Relaxed surfaces of Co2Ni3 (I4/mmm)

Miller indices refer to the conventional cell with roughly a = 2.5 Å, c = 17.8 Å. A slab's termination, or an adsorbate's site, needn't be the most stable one. Unless it was free, the lattice is the bulk crystal's, which may come from another functional.

A (105) slab (12 Co and 18 Ni atoms, net moment 35.6 μB), relaxed in r2SCAN:
30
Lattice="2.4417 0 0 -1.2209 10.7778 0 0 0 24.0991" pbc="T T F"
Ni 0 2.941 7.04
Ni 1.221 5.094 7.037
Co 1.221 0.779 7.075
Co 0 7.238 7.078
Ni 1.221 9.402 7.058
Ni 0 1.541 9.024
Ni 1.221 3.701 9.022
Co 0 5.832 9.023
Ni 1.221 8.008 9.041
Co 0 10.181 9.021
Ni 0 0.159 11.04
Ni 1.221 2.317 11.041
Co 0 4.463 11.024
Ni 1.221 6.629 11.046
Co 0 8.798 11.063
Co 0 3.077 13.036
Ni 1.221 0.938 13.06
Ni 1.221 5.245 13.053
Co 0 7.412 13.075
Ni 1.221 9.558 13.058
Co 0 1.694 15.078
Ni 1.221 3.867 15.058
Co 0 6.042 15.076
Ni 1.221 8.174 15.077
Ni 0 10.334 15.075
Co 0 0.318 17.024
Ni 1.221 2.473 17.041
Co 0 4.637 17.021
Ni 1.221 6.78 17.062
Ni 0 8.934 17.059

A (001) slab (4 Co and 6 Ni atoms, net moment 11.8 μB), relaxed in r2SCAN:
10
Lattice="2.4417 0 0 0 2.4417 0 0 0 30.0069" pbc="T T F"
Ni 0 0 7.073
Co 1.221 1.221 8.759
Ni 0 0 10.563
Co 1.221 1.221 12.354
Ni 0 0 14.115
Ni 1.221 1.221 15.892
Co 0 0 17.652
Ni 1.221 1.221 19.444
Co 0 0 21.248
Ni 1.221 1.221 22.934

A (107) slab (12 Co and 18 Ni atoms, net moment 35.5 μB), relaxed in r2SCAN:
30
Lattice="2.4417 0 0 -1.2209 12.3261 0 0 0 24.2245" pbc="T T F"
Ni 0 10.368 7.093
Co 0 0.073 7.452
Ni 1.221 2.182 7.771
Co 0 4.29 8.132
Ni 1.221 6.413 8.423
Ni 0 8.531 8.721
Co 1.221 10.637 9.124
Ni 1.221 0.475 9.513
Co 0 2.617 9.832
Ni 1.221 4.73 10.172
Ni 0 6.861 10.498
Co 1.221 8.974 10.841
Ni 0 11.114 11.251
Co 0 0.923 11.633
Ni 1.221 3.037 11.937
Ni 0 5.161 12.288
Co 1.221 7.275 12.591
Ni 0 9.41 12.974
Co 1.221 11.55 13.384
Ni 1.221 1.337 13.726
Ni 0 3.468 14.052
Co 1.221 5.582 14.393
Ni 0 7.723 14.711
Co 1.221 9.887 15.1
Ni 0 11.993 15.504
Ni 0 1.785 15.801
Co 1.221 3.908 16.093
Ni 0 6.016 16.453
Co 1.221 8.125 16.773
Ni 0 10.157 17.132

A (103) slab (10 Co and 15 Ni atoms, net moment 29.9 μB), relaxed in r2SCAN with the first 9 atoms held:
25
Lattice="2.4417 0 0 -1.2209 9.6079 0 0 0 24.8492" pbc="T T F"
Ni 1.221 2.601 10.616
Ni 0 0.492 11.067
Co 0 8.007 11.525
Ni 1.221 5.885 11.97
Co 0 3.763 12.416
Ni 1.221 1.67 12.874
Ni 1.221 9.169 13.325
Co 0 7.076 13.782
Ni 1.221 4.954 14.228
Co 1.221 0.21 7.14
Ni 1.221 7.751 7.497
Co 0 5.649 7.969
Ni 1.221 3.563 8.344
Ni 0 1.479 8.769
Co 0 8.948 9.263
Ni 1.221 6.81 9.726
Co 0 4.678 10.143
Co 0 2.841 14.701
Ni 1.221 0.748 15.123
Ni 1.221 8.225 15.571
Co 0 6.104 16.038
Ni 1.221 4.017 16.474
Co 0 1.899 16.877
Ni 0 9.412 17.347
Ni 1.221 7.334 17.72
